Relaxed structures from a DFT study of these cases:
- Ti vacancy in TiSi (Pnma)
- Si vacancy in TiSi (Pnma)
- interstitial Ti in TiSi (Pnma)
- interstitial Si in TiSi (Pnma)
- Ti on Si's site in TiSi (Pnma)
- Si on Ti's site in TiSi (Pnma)

They can include metastable forms and reference structures, such as a clean host or a free molecule. Learned potentials proposed many of the starting structures, and made any amorphous part.

A periodic cell (Si96Ti95), relaxed in r2SCAN:
191
Lattice="0 -10.8938 9.9812 0 10.8938 9.9812 -13.0156 0 -9.9812" pbc="T T T"
Si -12.736 -2.725 -6.766
Ti -10.939 -0.911 -6.828
Si -12.735 0.908 -6.769
Si -9.443 0.908 -5.784
Ti -11.865 -2.712 -4.355
Ti -11.865 4.528 -4.355
Si -10.04 -0.884 -4.273
Ti -11.871 0.908 -4.345
Si -10.04 2.7 -4.273
Si -6.79 -0.905 -3.209
Ti -8.617 -2.716 -3.138
Ti -8.62 0.908 -3.126
Ti -10.907 -4.537 -1.855
Ti -10.908 -0.906 -1.851
Ti -4.399 -0.91 -1.853
Ti -10.908 2.722 -1.851
Ti -10.907 6.353 -1.855
Si -12.725 -6.354 -1.774
Si -12.731 -2.722 -1.776
Si -6.224 -2.728 -1.771
Si -12.732 0.908 -1.771
Si -6.22 0.908 -1.767
Si -12.731 4.537 -1.776
Si -12.725 8.17 -1.774
Si -9.499 -6.372 -0.7
Si -9.476 -2.725 -0.722
Si -9.475 0.908 -0.716
Si -2.968 0.908 -0.722
Si -9.476 4.54 -0.722
Ti -7.66 -4.551 -0.638
Ti -7.653 -0.91 -0.638
Ti -7.653 2.725 -0.638
Ti -11.876 -9.986 0.636
Ti -11.862 -6.368 0.637
Ti -11.871 -2.723 0.637
Ti -5.361 -2.722 0.64
Ti -11.869 0.908 0.641
Ti -5.362 0.908 0.643
Ti -11.871 4.538 0.637
Ti -5.361 4.538 0.64
Ti -11.862 8.184 0.637
Si -10.054 -4.54 0.721
Si -10.046 -0.909 0.724
Si -3.538 -0.908 0.722
Si -10.046 2.725 0.724
Si -3.538 2.724 0.722
Si -10.054 6.356 0.721
Si -9.955 -8.233 0.781
Si -6.785 -4.54 1.771
Si -6.793 -0.909 1.775
Si -0.29 -0.909 1.772
Si -6.793 2.724 1.775
Si -6.785 6.356 1.771
Ti -8.614 -6.339 1.856
Ti -8.615 -2.727 1.854
Ti -2.112 -2.726 1.856
Ti -8.616 0.908 1.856
Ti -2.109 0.908 1.854
Ti -8.615 4.543 1.854
Ti -8.614 8.155 1.856
Ti -10.91 -4.544 3.137
Ti -4.399 -4.542 3.137
Ti -10.906 -0.912 3.137
Ti -4.4 -0.91 3.136
Ti -10.906 2.727 3.137
Ti -4.4 2.726 3.136
Ti -10.91 6.359 3.137
Ti -4.399 6.357 3.137
Ti -10.939 -8.167 3.153
Si -12.736 -6.353 3.215
Si -6.222 -6.374 3.189
Si -12.73 -2.726 3.215
Si -6.223 -2.727 3.218
Si -12.729 0.908 3.219
Si -6.223 0.908 3.219
Si -12.73 4.542 3.215
Si -6.223 4.542 3.218
Si -6.222 8.19 3.189
Si -9.478 -6.362 4.263
Si -2.969 -6.359 4.266
Ti -7.651 -4.553 4.347
Ti -1.147 -4.541 4.349
Si -9.473 -2.728 4.271
Si -2.969 -2.727 4.27
Ti -1.148 -0.909 4.349
Si -9.477 0.908 4.267
Si -2.97 0.908 4.269
Ti -1.148 2.725 4.349
Si -9.473 4.543 4.271
Si -2.969 4.542 4.27
Ti -7.651 6.368 4.347
Si -9.478 8.178 4.263
Ti -7.641 -8.155 4.377
Ti -7.654 -0.91 4.351
Ti -7.654 2.725 4.351
Ti -7.641 9.97 4.377
Ti -5.357 -9.986 5.63
Ti -5.371 -6.361 5.622
Ti -11.869 -2.727 5.629
Ti -5.362 -2.728 5.629
Ti -11.87 0.908 5.629
Ti -5.36 0.908 5.63
Ti -11.869 4.542 5.629
Ti -5.362 4.543 5.629
Ti -5.371 8.176 5.622
Si -3.538 -8.171 5.713
Si -10.045 -4.546 5.713
Si -3.542 -4.543 5.712
Si -10.048 -0.91 5.714
Si -3.54 -0.91 5.711
Si -10.048 2.726 5.714
Si -3.54 2.725 5.711
Si -10.045 6.361 5.713
Si -3.542 6.359 5.712
Si -6.79 -8.173 6.772
Ti -8.617 -6.362 6.843
Ti -2.107 -6.355 6.846
Si -6.796 -4.539 6.763
Si -0.284 -4.537 6.762
Ti -2.11 -2.725 6.845
Si -6.792 -0.907 6.762
Si -0.288 -0.906 6.763
Ti -8.62 0.908 6.839
Ti -2.111 0.908 6.847
Si -6.792 2.723 6.762
Si -0.288 2.721 6.763
Ti -2.11 4.541 6.845
Si -6.796 6.355 6.763
Si -0.284 6.353 6.762
Ti -2.107 8.171 6.846
Ti -8.621 -2.722 6.856
Ti -8.621 4.538 6.856
Ti -4.399 -8.168 8.128
Ti -4.399 -4.539 8.127
Ti -10.908 -0.898 8.129
Ti -4.399 -0.906 8.125
Ti -10.908 2.714 8.129
Ti -4.399 2.721 8.125
Ti -4.399 6.355 8.127
Si -6.224 -6.35 8.211
Si -6.22 -2.724 8.208
Si -12.726 0.908 8.209
Si -6.223 0.908 8.218
Si -6.22 4.54 8.208
Ti -1.143 -8.172 9.34
Si -2.967 -6.354 9.261
Ti -7.66 -4.527 9.343
Ti -1.146 -4.538 9.338
Si -9.499 -2.706 9.281
Si -2.971 -2.722 9.26
Ti -7.65 -0.926 9.319
Ti -1.147 -0.908 9.341
Si -9.447 0.908 9.266
Si -2.97 0.908 9.263
Ti -7.65 2.742 9.319
Ti -1.147 2.723 9.341
Si -2.971 4.537 9.26
Ti -1.146 6.354 9.338
Si -2.967 8.169 9.261
Ti -1.143 9.988 9.34
Ti -5.366 -2.71 10.629
Ti -5.356 0.908 10.628
Ti -5.366 4.526 10.629
Si -3.544 -4.534 10.703
Si -3.545 -0.906 10.706
Si -3.545 2.722 10.706
Si -3.544 6.35 10.703
Si -9.955 -0.845 10.762
Si -0.284 -4.542 11.748
Si -0.284 6.358 11.748
Si -0.29 -8.169 11.753
Ti -2.112 -6.352 11.838
Ti -2.107 -2.722 11.836
Si -6.899 -0.853 11.77
Si -0.285 -0.907 11.756
Ti -2.113 0.908 11.838
Si -6.899 2.668 11.77
Si -0.285 2.723 11.756
Ti -2.107 4.538 11.836
Ti -4.393 -0.897 13.117
Ti -4.393 2.712 13.117
Si -6.262 0.908 13.207
Si -2.969 -2.719 14.247
Ti -1.147 -4.537 14.33
Ti -1.141 -0.911 14.333
Si -2.959 0.908 14.252
Ti -1.141 2.726 14.333
Si -3.538 -0.907 15.694
Si -0.281 -0.908 16.746
Si -0.281 2.724 16.746
Ti -2.105 0.908 16.83

A periodic cell (Si95Ti96), relaxed in r2SCAN:
191
Lattice="0 -10.8938 9.9812 0 10.8938 9.9812 -13.0156 0 -9.9812" pbc="T T T"
Si -12.722 -2.715 -6.757
Ti -10.903 -0.919 -6.849
Si -12.676 0.908 -6.741
Si -10.003 -0.816 -4.369
Si -10.003 2.631 -4.369
Ti -11.848 -2.699 -4.342
Ti -11.89 0.908 -4.344
Ti -11.848 4.514 -4.342
Si -6.793 -0.909 -3.219
Ti -8.628 -2.708 -3.14
Ti -8.604 0.908 -3.127
Ti -10.906 -4.534 -1.856
Ti -10.895 -0.911 -1.886
Ti -4.398 -0.907 -1.853
Ti -10.895 2.727 -1.886
Ti -10.906 6.349 -1.856
Si -12.728 -6.351 -1.772
Si -12.726 -2.718 -1.773
Si -6.222 -2.722 -1.774
Si -12.723 0.908 -1.777
Si -6.222 0.908 -1.777
Si -12.726 4.534 -1.773
Si -12.728 8.167 -1.772
Si -9.476 -6.355 -0.722
Si -9.478 -2.722 -0.724
Si -9.483 0.908 -0.731
Si -2.964 0.908 -0.719
Si -9.478 4.538 -0.724
Ti -7.654 -4.537 -0.641
Ti -7.654 -0.906 -0.645
Ti -7.654 2.721 -0.645
Ti -11.858 -9.986 0.647
Ti -11.868 -6.362 0.646
Ti -11.87 -2.726 0.642
Ti -5.362 -2.722 0.64
Ti -11.874 0.908 0.641
Ti -5.362 0.908 0.638
Ti -11.87 4.541 0.642
Ti -5.362 4.538 0.64
Ti -11.868 8.177 0.646
Si -10.04 -8.172 0.722
Si -10.046 -4.541 0.722
Si -10.051 -0.907 0.714
Si -3.538 -0.907 0.724
Si -10.051 2.723 0.714
Si -3.538 2.723 0.724
Si -10.046 6.357 0.722
Si -6.795 -4.541 1.774
Si -6.797 -0.908 1.771
Si -0.276 -0.899 1.784
Si -6.797 2.724 1.771
Si -6.795 6.356 1.774
Ti -8.617 -6.362 1.864
Ti -8.619 -2.725 1.854
Ti -2.105 -2.72 1.856
Ti -8.62 0.908 1.851
Ti -2.108 0.908 1.861
Ti -8.619 4.541 1.854
Ti -8.617 8.178 1.864
Ti -10.903 -8.159 3.132
Ti -10.904 -4.546 3.14
Ti -4.401 -4.538 3.135
Ti -10.906 -0.91 3.132
Ti -4.403 -0.908 3.136
Ti -10.906 2.726 3.132
Ti -4.403 2.724 3.136
Ti -10.904 6.362 3.14
Ti -4.401 6.354 3.135
Si -12.722 -6.363 3.224
Si -6.219 -6.356 3.22
Si -12.728 -2.726 3.217
Si -6.225 -2.724 3.217
Si -12.729 0.908 3.217
Si -6.226 0.908 3.215
Si -12.728 4.542 3.217
Si -6.225 4.54 3.217
Si -6.219 8.172 3.22
Si -9.481 -6.372 4.282
Si -2.971 -6.357 4.267
Ti -7.658 -4.547 4.35
Ti -1.146 -4.536 4.349
Si -9.477 -2.724 4.269
Si -2.969 -2.722 4.269
Ti -1.153 -0.898 4.347
Si -9.476 0.908 4.265
Si -2.975 0.908 4.27
Ti -1.153 2.713 4.347
Si -9.477 4.54 4.269
Si -2.969 4.538 4.269
Ti -7.658 6.362 4.35
Si -9.481 8.188 4.282
Ti -7.642 -8.152 4.35
Ti -7.655 -0.909 4.35
Ti -7.655 2.725 4.35
Ti -7.642 9.967 4.35
Ti -5.372 -9.986 5.625
Ti -5.365 -6.357 5.63
Ti -11.869 -2.727 5.631
Ti -5.365 -2.726 5.631
Ti -11.872 0.908 5.631
Ti -5.366 0.908 5.631
Ti -11.869 4.543 5.631
Ti -5.365 4.541 5.631
Ti -5.365 8.173 5.63
Si -3.54 -8.172 5.714
Si -10.046 -4.542 5.712
Si -3.54 -4.54 5.711
Si -10.048 -0.908 5.71
Si -3.543 -0.908 5.714
Si -10.048 2.724 5.71
Si -3.543 2.724 5.714
Si -10.046 6.358 5.712
Si -3.54 6.355 5.711
Si -6.793 -8.17 6.763
Ti -8.628 -6.37 6.842
Ti -2.106 -6.353 6.844
Si -6.799 -4.544 6.763
Si -0.28 -4.531 6.761
Ti -8.617 -2.724 6.844
Ti -2.11 -2.724 6.846
Si -6.795 -0.908 6.764
Si -0.291 -0.905 6.763
Ti -8.617 0.908 6.843
Si -6.795 2.724 6.764
Si -0.291 2.721 6.763
Ti -8.617 4.54 6.844
Ti -2.11 4.539 6.846
Si -0.28 6.347 6.761
Si -6.799 6.359 6.763
Ti -2.106 8.169 6.844
Ti -2.115 0.908 6.852
Ti -4.398 -8.171 8.128
Ti -4.398 -4.539 8.127
Ti -10.905 -0.909 8.124
Ti -4.4 -0.908 8.128
Ti -10.905 2.725 8.124
Ti -4.4 2.724 8.128
Ti -4.398 6.355 8.127
Si -6.222 -6.356 8.207
Si -6.224 -2.725 8.207
Si -12.725 0.908 8.211
Si -6.222 0.908 8.21
Si -6.224 4.541 8.207
Ti -1.14 -8.17 9.347
Si -2.965 -6.355 9.259
Ti -7.654 -4.541 9.34
Ti -1.143 -4.537 9.341
Si -9.476 -2.723 9.26
Si -2.968 -2.724 9.26
Ti -7.654 -0.906 9.342
Ti -1.146 -0.906 9.342
Si -9.474 0.908 9.26
Si -2.97 0.908 9.263
Ti -7.654 2.722 9.342
Ti -1.146 2.721 9.342
Si -2.968 4.539 9.26
Ti -1.143 6.353 9.341
Si -2.965 8.171 9.259
Ti -1.14 9.986 9.347
Ti -5.363 -2.726 10.621
Ti -5.363 0.908 10.627
Ti -5.363 4.541 10.621
Si -3.538 -4.541 10.704
Si -10.04 -0.906 10.703
Si -3.54 -0.909 10.706
Si -3.54 2.724 10.706
Si -3.538 6.357 10.704
Si -0.276 -8.179 11.765
Ti -2.105 -6.358 11.837
Si -0.282 -4.545 11.757
Ti -2.105 -2.728 11.836
Si -6.793 -0.909 11.753
Si -0.286 -0.909 11.755
Ti -8.612 0.908 11.825
Ti -2.108 0.908 11.838
Si -6.793 2.725 11.753
Si -0.286 2.725 11.755
Ti -2.105 4.544 11.836
Si -0.282 6.36 11.757
Ti -4.408 -0.897 13.118
Ti -4.408 2.713 13.118
Si -6.271 0.908 13.211
Si -2.971 -2.721 14.248
Ti -1.146 -4.542 14.33
Ti -1.144 -0.908 14.333
Si -2.97 0.908 14.25
Ti -1.144 2.724 14.333
Si -3.54 -0.906 15.695
Si -0.284 -0.909 16.748
Si -0.284 2.725 16.748
Ti -2.106 0.908 16.829

A periodic cell (Si95Ti97, net moment 1.8 μB), relaxed in r2SCAN:
192
Lattice="0 -10.8938 9.9812 0 10.8938 9.9812 -13.0156 0 -9.9812" pbc="T T T"
Ti -10.936 -1.047 -6.854
Si -12.758 -2.752 -6.759
Si -12.616 0.908 -6.73
Ti -9.442 0.908 -5.95
Ti -11.865 -2.743 -4.347
Si -10.016 -0.904 -4.302
Ti -11.853 0.908 -4.316
Si -10.016 2.72 -4.302
Ti -11.865 4.558 -4.347
Si -6.799 -0.915 -3.193
Ti -8.62 -2.745 -3.126
Ti -8.628 0.908 -3.129
Ti -10.912 -4.54 -1.853
Ti -10.903 -0.919 -1.859
Ti -10.903 2.734 -1.859
Ti -10.912 6.355 -1.853
Si -12.736 -6.354 -1.773
Si -12.732 -2.725 -1.773
Si -6.219 -2.73 -1.765
Ti -4.4 -0.906 -1.847
Si -12.722 0.908 -1.77
Si -6.224 0.908 -1.766
Si -12.732 4.541 -1.773
Si -12.736 8.17 -1.773
Si -9.479 -6.349 -0.728
Si -9.478 -2.726 -0.717
Si -9.483 0.908 -0.724
Si -2.963 0.908 -0.718
Si -9.478 4.542 -0.717
Ti -7.652 -4.541 -0.638
Ti -7.654 -0.91 -0.633
Ti -7.654 2.726 -0.633
Ti -11.851 -9.986 0.643
Ti -11.878 -6.349 0.641
Ti -11.873 -2.718 0.641
Ti -5.356 -2.718 0.643
Ti -11.873 0.908 0.646
Ti -5.358 0.908 0.643
Ti -11.873 4.534 0.641
Ti -5.356 4.534 0.643
Ti -11.878 8.164 0.641
Si -10.045 -8.161 0.702
Si -10.05 -4.536 0.725
Si -10.049 -0.906 0.723
Si -3.534 -0.904 0.725
Si -10.049 2.721 0.723
Si -3.534 2.72 0.725
Si -10.05 6.351 0.725
Si -6.789 -4.526 1.771
Si -6.79 -0.905 1.776
Si -0.276 -0.896 1.79
Si -6.79 2.72 1.776
Si -6.789 6.342 1.771
Ti -8.611 -6.342 1.859
Ti -8.615 -2.719 1.858
Ti -2.107 -2.719 1.854
Ti -8.615 0.908 1.853
Ti -2.1 0.908 1.863
Ti -8.615 4.535 1.858
Ti -8.611 8.158 1.859
Ti -10.936 -8.031 3.127
Ti -10.914 -4.522 3.139
Ti -4.388 -4.524 3.133
Ti -10.913 -0.904 3.133
Ti -4.392 -0.905 3.138
Ti -10.913 2.72 3.133
Ti -4.392 2.72 3.138
Ti -10.914 6.338 3.139
Ti -4.388 6.34 3.133
Si -12.758 -6.326 3.222
Si -6.199 -6.323 3.211
Si -12.739 -2.714 3.217
Si -6.214 -2.714 3.218
Si -12.738 0.908 3.22
Si -6.216 0.908 3.219
Si -12.739 4.53 3.217
Si -6.214 4.53 3.218
Si -6.199 8.138 3.211
Si -2.984 -6.364 4.266
Si -9.476 -6.31 4.286
Si -9.476 -2.709 4.266
Si -2.957 -2.718 4.272
Ti -1.131 -0.893 4.348
Si -9.476 0.908 4.261
Si -2.958 0.908 4.271
Ti -1.131 2.708 4.348
Si -9.476 4.524 4.266
Si -2.957 4.534 4.272
Si -9.476 8.126 4.286
Ti -7.617 -8.05 4.384
Ti -1.157 -4.557 4.352
Ti -7.648 -4.519 4.353
Ti -7.649 -0.903 4.351
Ti -7.649 2.719 4.351
Ti -7.648 6.334 4.353
Ti -7.617 9.865 4.384
Ti -5.383 -9.986 5.635
Ti -5.367 -6.35 5.632
Ti -11.877 -2.714 5.628
Ti -5.356 -2.719 5.631
Ti -11.875 0.908 5.63
Ti -5.354 0.908 5.632
Ti -11.877 4.53 5.628
Ti -5.356 4.534 5.631
Ti -5.367 8.166 5.632
Si -3.552 -8.174 5.717
Si -10.048 -4.514 5.719
Si -3.539 -4.539 5.709
Si -10.049 -0.903 5.708
Si -3.529 -0.906 5.715
Si -10.049 2.718 5.708
Si -3.529 2.722 5.715
Si -10.048 6.33 5.719
Si -3.539 6.354 5.709
Si -6.799 -8.163 6.789
Ti -2.114 -6.359 6.843
Si -6.789 -4.532 6.766
Si -0.29 -4.544 6.763
Ti -8.61 -2.714 6.844
Ti -2.107 -2.726 6.848
Si -6.785 -0.905 6.762
Si -0.279 -0.913 6.764
Ti -8.606 0.908 6.827
Si -6.785 2.72 6.762
Si -0.279 2.729 6.764
Ti -8.61 4.529 6.844
Ti -2.107 4.541 6.848
Si -6.789 6.348 6.766
Si -0.29 6.36 6.763
Ti -2.114 8.174 6.843
Ti -8.62 -6.333 6.856
Ti -2.1 0.908 6.852
Ti -4.4 -8.172 8.134
Ti -4.394 -4.538 8.127
Ti -10.914 -0.919 8.114
Ti -4.396 -0.907 8.127
Ti -10.914 2.735 8.114
Ti -4.396 2.722 8.127
Ti -4.394 6.353 8.127
Si -6.219 -6.349 8.216
Si -6.218 -2.722 8.208
Si -12.727 0.908 8.211
Si -6.219 0.908 8.212
Si -6.218 4.538 8.208
Si -9.496 0.908 9.213
Ti -1.14 -8.172 9.35
Si -2.965 -6.358 9.259
Ti -7.652 -4.537 9.343
Ti -1.149 -4.539 9.338
Si -9.479 -2.729 9.253
Si -2.966 -2.722 9.261
Ti -7.656 -0.91 9.335
Ti -1.148 -0.906 9.342
Si -2.971 0.908 9.266
Ti -7.656 2.726 9.335
Ti -1.148 2.721 9.342
Si -2.966 4.538 9.261
Ti -1.149 6.355 9.338
Si -2.965 8.174 9.259
Ti -1.14 9.987 9.35
Ti -5.354 -2.741 10.614
Ti -5.366 0.908 10.636
Ti -5.354 4.557 10.614
Si -3.533 -4.544 10.701
Si -10.045 -0.917 10.683
Si -3.547 -0.908 10.708
Si -3.547 2.724 10.708
Si -3.533 6.36 10.701
Ti -8.529 0.908 11.644
Si -0.295 -4.529 11.75
Si -0.295 6.345 11.75
Si -0.276 -8.182 11.771
Ti -2.107 -6.36 11.835
Ti -2.114 -2.721 11.837
Si -6.766 -0.941 11.753
Si -0.294 -0.904 11.754
Ti -2.118 0.908 11.843
Si -0.294 2.72 11.754
Si -6.766 2.757 11.753
Ti -2.114 4.537 11.837
Ti -4.424 -0.888 13.124
Ti -4.424 2.703 13.124
Si -6.331 0.908 13.224
Si -2.984 -2.715 14.247
Ti -1.157 -4.521 14.333
Ti -1.156 -0.904 14.334
Si -2.983 0.908 14.255
Ti -1.156 2.719 14.334
Si -3.552 -0.904 15.699
Si -0.293 -0.905 16.747
Si -0.293 2.721 16.747
Ti -2.113 0.908 16.83

A periodic cell (Si97Ti95), relaxed in r2SCAN:
192
Lattice="0 -10.8938 9.9812 0 10.8938 9.9812 -13.0156 0 -9.9812" pbc="T T T"
Si -12.72 -2.72 -6.767
Ti -10.895 -0.882 -6.834
Si -12.747 0.908 -6.752
Si -9.566 0.908 -5.513
Ti -11.885 -2.741 -4.347
Ti -11.893 0.908 -4.322
Ti -11.885 4.557 -4.347
Si -10.079 -0.95 -4.219
Si -10.079 2.766 -4.219
Si -6.81 -0.904 -3.237
Ti -8.616 -2.735 -3.136
Ti -8.641 0.908 -3.101
Ti -10.911 -4.527 -1.862
Ti -4.402 -0.904 -1.863
Ti -10.911 6.343 -1.862
Si -12.722 -6.357 -1.769
Si -12.742 -2.729 -1.77
Si -6.223 -2.717 -1.783
Ti -10.928 -0.908 -1.827
Si -12.745 0.908 -1.762
Si -6.225 0.908 -1.783
Ti -10.928 2.723 -1.827
Si -12.742 4.545 -1.77
Si -12.722 8.173 -1.769
Si -9.487 -6.336 -0.728
Si -9.476 -2.717 -0.722
Si -9.486 0.908 -0.703
Si -2.966 0.908 -0.726
Si -9.476 4.533 -0.722
Ti -7.652 -4.537 -0.644
Ti -7.655 -0.905 -0.643
Ti -7.655 2.72 -0.643
Ti -11.848 -6.369 0.644
Ti -11.875 -2.72 0.64
Ti -5.359 -2.713 0.634
Ti -11.873 0.908 0.649
Ti -5.363 0.908 0.634
Ti -11.875 4.536 0.64
Ti -5.359 4.529 0.634
Ti -11.848 8.185 0.644
Ti -11.855 -9.986 0.651
Si -9.954 -8.175 0.749
Si -10.058 -4.526 0.715
Si -10.049 -0.909 0.734
Si -3.536 -0.904 0.72
Si -10.049 2.725 0.734
Si -3.536 2.72 0.72
Si -10.058 6.341 0.715
Ti -8.606 -6.292 1.841
Si -6.774 -4.527 1.768
Si -6.792 -0.905 1.771
Si -0.275 -0.905 1.775
Si -6.792 2.721 1.771
Si -6.774 6.342 1.768
Ti -8.606 8.108 1.841
Ti -8.612 -2.725 1.854
Ti -2.105 -2.72 1.854
Ti -8.615 0.908 1.858
Ti -2.105 0.908 1.853
Ti -8.612 4.541 1.854
Si -9.041 -9.986 2.247
Ti -10.895 -8.196 3.148
Ti -10.905 -4.534 3.134
Ti -4.4 -4.542 3.134
Ti -10.909 -0.908 3.142
Ti -4.395 -0.907 3.132
Ti -10.909 2.724 3.142
Ti -4.395 2.722 3.132
Ti -10.905 6.349 3.134
Ti -4.4 6.358 3.134
Si -12.72 -6.358 3.215
Si -6.238 -6.375 3.188
Si -12.73 -2.726 3.217
Si -6.218 -2.721 3.216
Si -12.732 0.908 3.222
Si -6.218 0.908 3.216
Si -12.73 4.541 3.217
Si -6.218 4.536 3.216
Si -6.238 8.191 3.188
Ti -7.699 -8.2 4.315
Si -9.48 -6.354 4.259
Si -2.968 -6.359 4.263
Ti -7.651 -4.546 4.341
Ti -1.144 -4.539 4.349
Si -9.472 -2.721 4.269
Si -2.968 -2.727 4.266
Si -9.476 0.908 4.27
Si -2.964 0.908 4.269
Si -9.472 4.537 4.269
Si -2.968 4.543 4.266
Ti -7.651 6.361 4.341
Si -9.48 8.17 4.259
Ti -7.699 10.015 4.315
Ti -7.651 -0.906 4.351
Ti -1.144 -0.915 4.355
Ti -7.651 2.722 4.351
Ti -1.144 2.731 4.355
Ti -5.37 -9.986 5.61
Ti -5.369 -6.362 5.613
Ti -11.869 -2.721 5.633
Ti -5.357 -2.727 5.625
Ti -11.87 0.908 5.633
Ti -5.357 0.908 5.629
Ti -11.869 4.536 5.633
Ti -5.357 4.542 5.625
Ti -5.369 8.178 5.613
Si -3.543 -8.175 5.707
Si -10.045 -4.536 5.709
Si -3.541 -4.547 5.709
Si -10.046 -0.908 5.719
Si -3.537 -0.91 5.71
Si -10.046 2.723 5.719
Si -3.537 2.725 5.71
Si -10.045 6.351 5.709
Si -3.541 6.362 5.709
Si -6.81 -8.174 6.744
Ti -2.108 -6.363 6.844
Ti -8.616 -6.344 6.846
Si -6.788 -4.541 6.755
Si -0.292 -4.548 6.767
Ti -8.611 -2.723 6.844
Ti -2.114 -2.731 6.845
Si -6.785 -0.908 6.76
Si -0.296 -0.915 6.774
Ti -8.614 0.908 6.842
Ti -2.112 0.908 6.848
Si -6.785 2.724 6.76
Si -0.296 2.731 6.774
Ti -8.611 4.539 6.844
Ti -2.114 4.546 6.845
Si -6.788 6.357 6.755
Si -0.292 6.364 6.767
Ti -2.108 8.179 6.844
Ti -4.402 -8.175 8.119
Ti -4.397 -4.548 8.123
Ti -10.899 -0.899 8.141
Ti -4.396 -0.909 8.124
Ti -10.899 2.714 8.141
Ti -4.396 2.725 8.124
Ti -4.397 6.364 8.123
Si -6.223 -6.362 8.198
Si -6.212 -2.733 8.2
Si -12.721 0.908 8.218
Si -6.22 0.908 8.219
Si -6.212 4.549 8.2
Ti -1.138 -8.174 9.346
Si -2.966 -6.361 9.257
Ti -7.652 -4.542 9.338
Ti -1.148 -4.545 9.342
Si -9.487 -2.743 9.253
Si -2.97 -2.729 9.259
Ti -7.649 -0.947 9.307
Ti -1.151 -0.911 9.347
Si -9.445 0.908 9.251
Si -2.97 0.908 9.264
Ti -1.151 2.727 9.347
Ti -7.649 2.763 9.307
Si -2.97 4.544 9.259
Ti -1.148 6.361 9.342
Si -2.966 8.177 9.257
Ti -1.138 9.99 9.346
Ti -5.359 -2.728 10.622
Ti -5.335 0.908 10.62
Ti -5.359 4.544 10.622
Si -3.54 -4.544 10.702
Si -9.954 -0.903 10.731
Si -3.541 -0.913 10.704
Si -3.541 2.729 10.704
Si -3.54 6.359 10.702
Si -6.878 -0.868 11.733
Si -6.878 2.683 11.733
Si -0.275 -8.173 11.756
Ti -2.105 -6.359 11.836
Si -0.279 -4.546 11.751
Ti -2.106 -2.727 11.834
Si -0.288 -0.908 11.761
Ti -2.11 0.908 11.833
Si -0.288 2.724 11.761
Ti -2.106 4.543 11.834
Si -0.279 6.361 11.751
Ti -4.4 -0.906 13.11
Ti -4.4 2.721 13.11
Si -6.219 0.908 13.182
Si -2.968 -2.719 14.244
Si -2.961 0.908 14.244
Ti -1.144 -4.54 14.33
Ti -1.142 -0.91 14.337
Ti -1.142 2.725 14.337
Si -3.543 -0.904 15.688
Si -0.279 -0.905 16.752
Ti -2.105 0.908 16.826
Si -0.279 2.721 16.752
